Relaxed surfaces of GeCo3NaO8 (R-3m)

Miller indices refer to the conventional cell with roughly a = 5.7 Å, c = 16.5 Å. A slab's termination, or an adsorbate's site, needn't be the most stable one. Unless it was free, the lattice is the bulk crystal's, which may come from another functional.

A (0001) slab (12 Co, 4 Ge, 4 Na and 32 O atoms, net moment 8 μB), relaxed in r2SCAN:
52
Lattice="5.6232 0 0 0 9.7396 0 0 0 25.9564" pbc="T T F"
Na 0 9.738 7.654
O 1.408 0.809 9.226
O 4.215 0.809 9.226
O 2.812 3.242 9.225
O 1.404 5.676 9.233
O 4.219 5.676 9.233
O 0 8.115 9.227
O 0 3.238 9.267
O 2.812 8.117 9.293
Co 0 1.629 10.205
Ge 2.812 1.622 10.211
Co 1.409 4.058 10.155
Co 4.214 4.058 10.155
Ge 0 6.491 10.209
Co 2.812 6.485 10.167
Co 1.41 8.925 10.213
Co 4.213 8.925 10.213
O 0 0.002 11.081
O 0 4.841 11.147
O 2.812 4.865 11.085
O 1.397 2.455 11.156
O 4.226 2.455 11.156
O 1.42 7.299 11.163
O 4.203 7.299 11.163
O 2.812 9.736 11.178
Na 0 3.264 12.976
Na 2.812 8.099 12.98
O 0 1.627 14.779
O 1.392 4.064 14.793
O 4.231 4.064 14.793
O 2.812 6.522 14.809
O 1.414 8.908 14.8
O 4.209 8.908 14.8
O 2.812 1.622 14.875
O 0 6.497 14.872
Ge 0 0.001 15.745
Co 1.402 2.438 15.744
Co 4.222 2.438 15.744
Ge 2.812 4.872 15.747
Co 0 4.878 15.789
Co 1.402 7.305 15.801
Co 4.221 7.305 15.801
Co 2.812 9.734 15.752
O 1.403 0.814 16.731
O 4.22 0.814 16.731
O 0 3.246 16.663
O 2.812 3.248 16.729
O 1.408 5.686 16.724
O 4.216 5.686 16.724
O 0 8.121 16.731
O 2.812 8.125 16.69
Na 2.812 1.625 18.303

A (01-12) slab (9 Co, 3 Ge, 3 Na and 24 O atoms, net moment 5.8 μB), relaxed in r2SCAN with the first 13 atoms held:
39
Lattice="5.6232 0 0 0 6.4455 0 0 0 25.8043" pbc="T T F"
O 2.812 1.497 11.617
O 0 1.553 11.659
Co 1.406 0.313 11.866
Co 4.217 0.313 11.866
O 2.812 5.519 12.073
O 0 5.575 12.116
O 1.399 0.333 13.752
O 4.225 0.333 13.752
Na 0 2.31 13.97
Co 0 5.532 13.97
Ge 2.812 5.532 13.97
O 1.399 4.286 14.187
O 4.225 4.286 14.187
O 0 3.853 7.362
O 2.812 3.881 7.393
Co 1.408 2.847 7.734
Co 4.215 2.847 7.734
O 0 1.582 7.895
O 2.812 1.6 7.891
O 1.42 2.816 9.561
O 4.203 2.816 9.561
Ge 0 1.492 9.759
Co 2.812 1.562 9.771
Na 2.812 4.812 9.774
O 1.423 0.297 9.976
O 4.201 0.297 9.976
O 0 5.45 15.833
O 2.812 5.533 15.873
Co 1.421 4.271 16.061
Co 4.202 4.271 16.061
O 0 2.988 16.217
O 2.812 3.098 16.215
Ge 0 2.891 18.041
O 1.39 4.263 17.989
O 4.233 4.263 17.989
Na 2.812 6.41 18.056
Co 2.812 3.025 18.154
O 1.432 1.891 18.539
O 4.191 1.891 18.539

A (01-15) slab (12 Co, 4 Ge, 4 Na and 32 O atoms, net moment 12 μB), relaxed in r2SCAN with the first 22 atoms held:
52
Lattice="5.6232 0 0 2.8116 9.8427 0 0 0 25.1412" pbc="T T F"
Na 5.623 4.725 10.508
Co 4.217 9.646 10.508
Co 7.029 9.646 10.508
O 5.623 0.98 10.789
O 2.812 1.013 10.851
O 4.225 6.419 11.549
O 7.022 6.419 11.549
Ge 2.812 7.639 11.885
Co 5.623 7.639 11.885
O 4.225 8.858 12.221
O 7.022 8.858 12.221
O 5.623 4.421 12.92
O 2.812 4.454 12.982
Na 2.812 0.709 13.263
Co 4.217 5.631 13.263
Co 7.029 5.631 13.263
O 5.623 6.808 13.543
O 2.812 6.84 13.606
O 1.413 2.403 14.304
O 4.21 2.403 14.304
Co 2.812 3.623 14.64
Ge 5.623 3.623 14.64
O 2.812 2.6 7.394
O 5.623 2.56 7.424
O 2.812 4.977 7.439
Co 1.412 3.848 7.577
Co 4.211 3.848 7.577
O 5.623 4.942 7.701
Na 2.812 8.756 7.931
O 1.404 0.602 8.784
O 4.219 0.602 8.784
Co 5.623 1.834 9.135
Ge 2.812 1.866 9.166
O 1.38 3.027 9.501
O 4.243 3.027 9.501
O 2.812 8.423 10.16
O 5.623 8.469 10.219
O 1.413 4.841 14.984
O 4.21 4.841 14.984
O 2.812 0.39 15.537
O 5.623 0.403 15.646
Co 1.408 1.6 16.008
Co 4.215 1.6 16.008
Na 2.812 6.552 16.04
O 2.812 2.756 16.289
O 5.623 2.768 16.345
O 4.177 8.182 17.065
O 7.069 8.182 17.065
Ge 5.623 9.267 17.102
Co 2.812 9.396 17.217
O 1.428 0.678 17.659
O 4.195 0.678 17.659

A (10-11) slab (9 Co, 3 Ge, 3 Na and 24 O atoms, net moment 8 μB), relaxed in r2SCAN with the first 17 atoms held:
39
Lattice="5.6232 0 0 -2.8116 5.8 0 0 0 28.6036" pbc="T T F"
O -1.399 5.1 11.843
O 1.399 5.1 11.843
O 2.812 1.316 12.097
O 0 1.385 12.085
Co 1.406 0.681 13.127
Co 4.217 0.681 13.127
Na 0 3.581 13.127
O 0 0.047 14.157
O 0 5.778 14.169
O 1.399 2.063 14.411
O 4.225 2.063 14.411
Co 0 1.363 15.465
Ge 2.812 1.363 15.465
O 1.399 0.663 16.518
O 4.225 0.663 16.518
O 0 2.678 16.772
O 2.812 2.748 16.76
O 2.812 0.151 7.434
O 0 0.157 7.453
Co -1.391 5.455 8.383
Co 1.391 5.455 8.383
O 0 4.571 9.33
O 2.812 4.619 9.381
O 1.431 0.821 9.785
O 4.192 0.821 9.785
Na 2.812 2.655 10.238
Ge 0 0.028 10.819
Co 2.812 0.007 10.777
Na 2.812 4.935 17.744
Co 1.414 2.041 17.802
Co 4.209 2.041 17.802
O 2.812 1.359 18.764
O 0 1.321 18.878
O -1.418 3.455 19.078
O 1.418 3.455 19.078
Ge 0 2.678 20.123
Co 2.812 2.734 20.226
O 1.408 2.452 21.252
O 4.215 2.452 21.252

A (02-21) slab (15 Co, 5 Ge, 5 Na and 40 O atoms, net moment 14 μB), relaxed in r2SCAN with the first 26 atoms held:
65
Lattice="5.6232 0 0 -2.8116 11.2541 0 0 0 26.3362" pbc="T T F"
Co 1.406 4.925 11.024
Co 4.217 4.925 11.024
Ge 0 10.552 11.024
Co 2.812 10.552 11.024
O 0 3.852 11.68
O 2.812 3.92 11.698
O -1.413 9.477 11.692
O 1.413 9.477 11.692
Na 2.812 7.563 12.229
O 2.812 0.019 12.778
O 1.413 5.648 12.766
O 4.21 5.648 12.766
O 2.812 11.205 12.76
Ge 0 4.573 13.434
Co 2.812 4.573 13.434
Co -1.406 10.2 13.434
Co 1.406 10.2 13.434
O 1.413 3.499 14.101
O 4.21 3.499 14.101
O 2.812 9.128 14.089
O 0 9.196 14.107
Na 2.812 1.584 14.638
O 2.812 5.227 15.169
O 0 5.295 15.188
O -1.399 10.924 15.175
O 1.399 10.924 15.175
O -1.36 6.032 7.846
O 1.36 6.032 7.846
O 2.812 0.646 7.956
O 0 0.706 7.988
Co 0 5.121 8.644
Co -1.418 11.091 8.646
Co 1.418 11.091 8.646
Ge 2.812 5.3 8.668
Na 0 7.796 8.731
O 0 9.932 9.242
O 2.812 9.938 9.201
O 1.428 4.083 9.279
O 4.195 4.083 9.279
Na 0 2.292 10.012
O 2.812 6.029 10.349
O 1.387 0.41 10.378
O 4.236 0.41 10.378
O 0 6.01 10.427
Co 1.398 4.215 15.841
Co 4.225 4.215 15.841
Co 0 9.836 15.84
Ge 2.812 9.899 15.831
O 0 3.199 16.429
O 2.812 3.115 16.518
O -1.391 8.747 16.501
O 1.391 8.747 16.501
Na 0 6.834 16.971
O 1.394 4.966 17.593
O 4.229 4.966 17.593
O 0 10.494 17.602
O 2.812 10.507 17.595
Ge 2.812 3.816 18.217
Co -1.403 9.391 18.21
Co 1.403 9.391 18.21
Co 0 3.829 18.331
O 0 8.548 18.902
O 2.811 8.588 18.926
O 1.403 3.148 19.154
O 4.22 3.148 19.154

A (10-14) slab (12 Co, 4 Ge, 4 Na and 32 O atoms, net moment 10 μB), relaxed in r2SCAN with the first 25 atoms held:
52
Lattice="5.6232 0 0 0 8.5536 0 0 0 28.4376" pbc="T T F"
O 1.413 1.15 11.517
O 4.21 1.15 11.517
Co 1.406 3.009 11.837
Co 4.217 3.009 11.837
O 1.399 4.867 12.157
O 4.225 4.867 12.157
O 0 3.041 13.046
O 2.812 2.989 13.094
Na 2.812 0.58 13.422
Co 0 4.857 13.422
Ge 2.812 4.857 13.422
O 0 6.673 13.798
O 2.812 6.725 13.75
O 1.399 4.847 14.687
O 4.225 4.847 14.687
Co 1.406 6.705 15.007
Co 4.217 6.705 15.007
O 1.413 0.01 15.327
O 4.21 0.01 15.327
O 2.812 6.737 16.217
O 0 6.686 16.264
Ge 0 0 16.592
Co 2.812 0 16.592
Na 0 4.277 16.592
O 0 1.868 16.92
O 0 8 7.383
O 2.812 8.002 7.367
Co 1.419 8.117 8.428
Co 4.204 8.117 8.428
O 1.413 1.285 8.978
O 4.21 1.285 8.978
O 0 7.902 9.735
O 2.812 7.929 9.699
Co 2.812 1.208 10.217
Ge 0 1.17 10.279
O 0 3.044 10.578
O 2.812 2.991 10.638
Na 0 5.744 10.567
O 2.812 1.797 17.004
O 1.409 8.537 17.873
O 4.214 8.537 17.873
Co 1.387 1.858 18.182
Co 4.236 1.858 18.182
O 1.397 3.74 18.445
O 4.226 3.74 18.445
O 0 1.77 19.403
O 2.812 1.856 19.496
Na 2.812 8.119 19.66
Co 0 3.741 19.752
Ge 2.812 3.671 19.775
O 1.393 4.139 20.808
O 4.23 4.139 20.808

A (10-17) slab (15 Co, 5 Ge, 5 Na and 40 O atoms, net moment 12 μB), relaxed in r2SCAN with the first 26 atoms held:
65
Lattice="5.6232 0 0 -2.8116 12.6538 0 0 0 26.9124" pbc="T T F"
O 0 1.426 11.696
O 2.812 1.387 11.755
Co 0 12.189 11.846
Ge 2.812 12.189 11.846
O 0 10.336 11.938
O 2.812 10.298 11.997
O 1.399 3.601 12.762
O 4.225 3.601 12.762
Co 1.406 1.721 12.918
Co 4.217 1.721 12.918
Na 2.812 8.048 12.918
O -1.399 12.496 13.074
O 1.399 12.496 13.074
O 2.812 5.799 13.839
O 0 5.76 13.898
Co 0 3.908 13.989
Ge 2.812 3.908 13.989
O 2.812 2.017 14.14
O 0 2.055 14.08
O -1.413 7.974 14.905
O 1.413 7.974 14.905
Co 1.406 6.094 15.061
Co 4.217 6.094 15.061
Na 0 12.421 15.061
O 1.399 4.215 15.217
O 4.225 4.215 15.217
O 0 5.493 7.234
O 2.812 5.48 7.228
Co 1.418 5.862 8.229
Co 4.205 5.862 8.229
O -1.417 7.676 8.325
O 1.417 7.676 8.325
Na 0 11.908 8.813
O 0 5.993 9.53
O 2.812 5.984 9.509
O 0 9.755 9.515
Ge 0 7.882 9.61
Co 2.812 7.879 9.563
O 2.812 9.714 9.601
O -1.406 11.89 10.608
O 1.406 11.89 10.608
O -1.415 8.095 10.838
O 1.415 8.095 10.838
Co -1.407 10.005 10.772
Co 1.407 10.005 10.772
Na 0 5.008 11.504
O 2.812 10.141 16.039
O 0 10.178 15.995
Ge 0 8.288 16.129
O 2.812 6.42 16.229
Co 2.812 8.286 16.155
O 0 6.392 16.29
O -1.391 12.367 16.982
O 1.391 12.367 16.982
Na 0 4.247 17.082
Co -1.402 10.467 17.223
Co 1.402 10.467 17.223
O -1.415 8.601 17.346
O 1.415 8.601 17.346
Co 2.812 0.114 18.263
O 0 10.754 18.349
Ge 2.812 12.641 18.257
O 2.812 10.828 18.455
O 1.405 0.769 19.122
O 4.218 0.769 19.122

A (11-23) slab (15 Co, 5 Ge, 5 Na and 40 O atoms, net moment 16 μB), relaxed in r2SCAN with the first 24 atoms held:
65
Lattice="6.4455 0 0 2.4529 9.4257 0 0 0 28.2407" pbc="T T F"
O 3.95 2.327 12.021
O 5.239 7.032 12.053
O 1.526 2.123 12.43
O 2.746 6.838 12.443
Co 2.766 3.473 12.872
Co 3.993 8.186 12.872
Na 7.215 8.186 12.872
O 2.786 0.109 13.301
O 4.006 4.824 13.314
O 1.582 4.62 13.722
O 2.746 9.341 13.691
Ge 1.54 1.277 14.127
Co 2.766 5.989 14.127
O 3.95 7.359 14.531
O 2.786 2.638 14.563
O 7.972 7.155 14.939
O 6.739 2.444 14.952
Co 1.54 3.793 15.382
Na 4.763 3.793 15.382
Co 2.766 8.505 15.382
O 1.553 0.43 15.824
O 2.786 5.141 15.811
O 5.575 0.227 16.232
O 6.739 4.947 16.201
O 4.301 1.407 7.494
Co 5.21 2.832 7.97
O 6.368 4.051 8.288
O 3.941 4.018 8.705
O 5.252 8.705 8.723
Ge 3.864 0.695 9.112
Co 5.266 5.284 9.206
O 6.368 6.566 9.546
O 5.24 1.951 9.694
O 2.697 1.845 9.934
O 4.022 6.465 9.903
Co 5.268 7.845 10.285
Na 7.227 3.148 10.427
Co 3.991 3.161 10.376
O 5.254 4.47 10.82
O 6.496 9.206 10.772
O 2.746 4.32 11.197
O 4.069 9.007 11.213
Co 2.774 0.953 11.618
Ge 3.974 5.692 11.626
Co 6.749 1.59 16.625
Ge 8.001 6.309 16.653
O 1.515 2.951 17.026
O 2.772 7.683 17.086
O 5.466 2.811 17.419
O 6.726 7.437 17.549
Na 4.879 8.927 17.738
Co 6.77 4.128 17.872
Co 7.97 8.838 17.943
O 1.68 5.362 18.271
O 0.347 0.734 18.362
O 4.331 0.607 18.731
O 5.611 5.303 18.677
Ge 5.507 1.932 19.026
Na 2.787 3.451 18.954
Co 6.886 6.6 19.256
O 6.958 3.185 19.458
O 7.988 7.862 19.539
O 4.607 2.994 20.216
Co 5.731 4.394 20.391
O 6.686 5.744 20.882
